Relaxed surfaces of Ti2W (P-3m1)

Miller indices refer to the conventional cell with roughly a = 4.4 Å, c = 2.8 Å. A slab's termination, or an adsorbate's site, needn't be the most stable one. Unless it was free, the lattice is the bulk crystal's, which may come from another functional.

A (01-11) slab with Ti6 beyond the crystal's formula (14 Ti and 4 W atoms), relaxed in PBEsol:
18
Lattice="4.447 0 0 -2.2235 4.7489 0 0 0 26.1746" pbc="T T F"
Ti 2.224 1.452 7.298
Ti 0 0.171 7.622
Ti 0 3.138 7.598
Ti 2.224 3.111 9.607
Ti 2.224 0.067 9.72
W 0 1.688 9.762
Ti 0 0.024 11.886
W 0 3.25 11.948
Ti 2.224 1.718 12.067
Ti 0 1.661 14.108
W 2.224 0.129 14.227
Ti 2.224 3.355 14.289
W 2.224 1.691 16.413
Ti 0 3.312 16.454
Ti 0 0.269 16.568
Ti 2.224 0.241 18.577
Ti 2.224 3.208 18.553
Ti 0 1.927 18.877

A (01-11) slab with Ti6 beyond the crystal's formula (22 Ti and 8 W atoms), relaxed in PBEsol:
30
Lattice="5.2436 0 0 -1.4722 8.0548 0 0 0 23.9213" pbc="T T F"
Ti 2.328 1.542 7.349
Ti 4.178 5.267 7.386
Ti -0.39 2.703 7.57
Ti 1.366 6.651 7.568
Ti -1.315 7.982 7.627
W 1.92 4.035 7.68
Ti 3.751 0.684 9.565
Ti 1.011 1.96 9.743
W 3.396 3.322 9.736
Ti 0.435 4.712 9.659
Ti 2.916 6.028 9.73
W 0.052 7.336 9.761
Ti 1.897 3.996 11.907
Ti -1.419 8.048 11.862
Ti 2.52 1.302 12.014
W -0.413 2.649 11.961
W 1.472 6.676 11.961
Ti -0.88 5.305 12.059
W 1.021 1.976 14.186
Ti 3.406 3.337 14.179
W 2.893 6.016 14.16
Ti 0.028 7.324 14.191
Ti 3.982 0.585 14.262
Ti 0.665 4.613 14.356
W 2.497 1.262 16.241
Ti 4.259 5.37 16.294
Ti -0.437 2.595 16.352
Ti 1.578 6.701 16.354
Ti 0.238 0.031 16.536
Ti 2.089 3.755 16.573

A (01-11) slab (12 Ti and 6 W atoms), relaxed in PBEsol:
18
Lattice="4.447 0 0 -2.2235 4.7489 0 0 0 26.1746" pbc="T T F"
Ti 2.224 1.503 7.407
Ti 0 3.272 7.541
W 0 0.083 7.684
Ti 2.224 3.158 9.612
W 0 1.67 9.727
Ti 2.224 0.094 9.751
Ti 0 0.027 11.895
W 0 3.264 11.966
Ti 2.224 1.718 12.051
Ti 0 1.662 14.124
W 2.224 0.115 14.208
Ti 2.224 3.352 14.28
W 2.224 1.709 16.447
Ti 0 3.285 16.423
Ti 0 0.222 16.562
W 2.224 3.296 18.491
Ti 2.224 0.107 18.633
Ti 0 1.876 18.767
